Relaxed point defects in WMoC (Pca21)

Each is one defect in a periodic cell, named by the atoms that it adds and removes. Nearby atoms may have rearranged, and its site needn't be the most stable one. Unless it was free, the lattice is the bulk crystal's, which may come from another functional.

Cu in place of one W atom (C16CuMo16W15), relaxed in r2SCAN:
48
Lattice="-6.0647 4.7197 -5.2086 -6.0647 4.7197 5.2086 6.0647 4.7197 5.2086" pbc="T T T"
W -5.288 4.753 -2.18
C -3.809 3.54 -1.297
C -6.82 5.928 -1.285
Mo -8.382 7.036 -0.46
Mo -2.26 2.392 -0.412
Mo -5.269 7.055 -0.364
Mo -2.262 7.1 -0.421
W -0.765 4.698 0.414
W -3.808 4.757 0.427
Cu -6.945 9.289 0.371
W -3.79 9.449 0.435
W -0.762 9.425 0.423
W -9.862 9.49 0.422
C 0.777 3.537 1.3
C -2.249 5.904 1.307
C -5.31 8.315 1.298
C 0.787 8.274 1.303
C -8.292 10.613 1.315
C -2.249 10.628 1.316
Mo -0.768 2.397 2.194
Mo 2.246 2.351 2.2
Mo -6.82 7.146 2.194
Mo -3.792 7.051 2.213
Mo -0.772 7.118 2.176
Mo 2.269 7.061 2.181
W -2.209 4.701 3.023
W -5.279 4.751 3.022
W 0.807 4.785 2.984
W -8.319 9.433 3.013
W -2.24 9.419 3.032
W -5.236 9.455 3.031
C -3.798 3.566 3.904
C 2.246 3.559 3.915
C -6.827 5.927 3.899
C -0.738 5.86 3.916
C -3.776 8.249 3.93
C -6.819 10.605 3.887
Mo -5.279 7.048 4.793
Mo -2.237 7.073 4.788
Mo 0.76 7.058 4.751
Mo -5.295 11.78 4.785
W -0.764 9.419 5.629
W -3.8 9.476 5.636
C 0.755 8.235 6.512
C -2.235 10.638 6.52
Mo 2.249 7.049 7.397
Mo -0.837 7.152 7.422
W -2.237 9.409 8.236

Cu in place of one Mo atom (C16CuMo15W16), relaxed in r2SCAN:
48
Lattice="-6.0647 4.7197 -5.2086 -6.0647 4.7197 5.2086 6.0647 4.7197 5.2086" pbc="T T T"
W -5.261 4.754 -2.179
C -3.781 3.559 -1.299
C -6.837 5.898 -1.309
C -3.775 8.217 -1.293
C -9.874 8.251 -1.301
Mo -2.266 2.386 -0.417
Mo -8.334 7.099 -0.422
Mo -5.303 7.075 -0.43
Cu -2.124 7.271 -0.345
W -0.795 4.731 0.425
W -6.834 9.42 0.42
W -9.869 9.465 0.425
W -3.813 9.459 0.373
W -3.792 4.744 0.453
W -0.72 9.478 0.455
C 0.755 3.554 1.283
C -2.287 5.931 1.291
C 0.776 8.242 1.315
C -5.27 8.252 1.301
C -8.335 10.631 1.319
C -2.261 10.606 1.293
Mo 2.229 2.348 2.182
Mo -0.769 2.386 2.184
Mo -3.825 7.022 2.224
Mo -6.838 7.114 2.181
Mo -0.804 7.104 2.188
Mo 2.261 7.051 2.189
W -5.288 4.738 3.031
W -2.247 4.689 3.036
W 0.778 4.747 3.003
W -8.248 9.374 2.998
W -2.242 9.411 3.014
W -5.255 9.467 3.007
C -6.845 5.896 3.903
C -0.777 5.898 3.906
C -3.799 8.274 3.911
C -6.869 10.623 3.9
Mo -5.283 7.046 4.785
Mo 0.769 7.049 4.784
Mo -2.268 7.111 4.795
Mo -5.305 11.758 4.786
W -0.77 9.414 5.626
W -3.819 9.478 5.629
C 0.786 8.266 6.509
C -2.259 10.596 6.528
Mo 2.269 7.048 7.39
Mo -0.759 7.083 7.393
W -2.256 9.382 8.237

Cu in place of one C atom (C15CuMo16W16), relaxed in r2SCAN:
48
Lattice="-6.0647 4.7197 -5.2086 -6.0647 4.7197 5.2086 6.0647 4.7197 5.2086" pbc="T T T"
Mo -3.694 6.86 -2.792
W -5.268 4.756 -2.173
C -3.798 3.526 -1.288
C -6.828 5.887 -1.293
C -3.801 8.271 -1.258
Mo -2.252 2.38 -0.422
Mo -8.316 7.144 -0.423
Mo -5.308 7.067 -0.41
Mo -2.229 7.147 -0.393
W -0.91 4.693 0.355
W -3.823 4.752 0.418
W -6.852 9.416 0.431
W -0.791 9.393 0.405
W -9.886 9.476 0.405
W -3.814 9.465 0.455
Cu 0.915 3.486 1.304
C -2.25 5.912 1.31
C -5.303 8.258 1.302
C 0.772 8.262 1.302
C -8.321 10.601 1.298
C -2.252 10.612 1.296
Mo -3.799 7.065 2.149
Mo 2.254 7.049 2.198
Mo -6.846 7.104 2.171
Mo -0.779 7.13 2.204
Mo -0.938 2.401 2.273
W -5.299 4.718 3.007
W -2.246 4.703 3.024
W -8.294 9.368 3.028
W -2.224 9.381 3
W -5.297 9.462 3.008
W 0.811 4.865 3.185
C -3.801 3.561 3.892
C -6.882 5.851 3.878
C -0.812 5.943 3.933
C -3.803 8.256 3.865
C -6.83 10.632 3.901
Mo -5.264 6.932 4.595
Mo -2.296 7.111 4.804
Mo 0.757 7.084 4.793
Mo -5.28 11.767 4.776
W -3.725 9.649 5.414
W -0.784 9.416 5.634
C 0.78 8.256 6.508
C -2.258 10.631 6.516
Mo 2.247 7.047 7.396
Mo -0.781 7.102 7.39
W -2.284 9.407 8.216
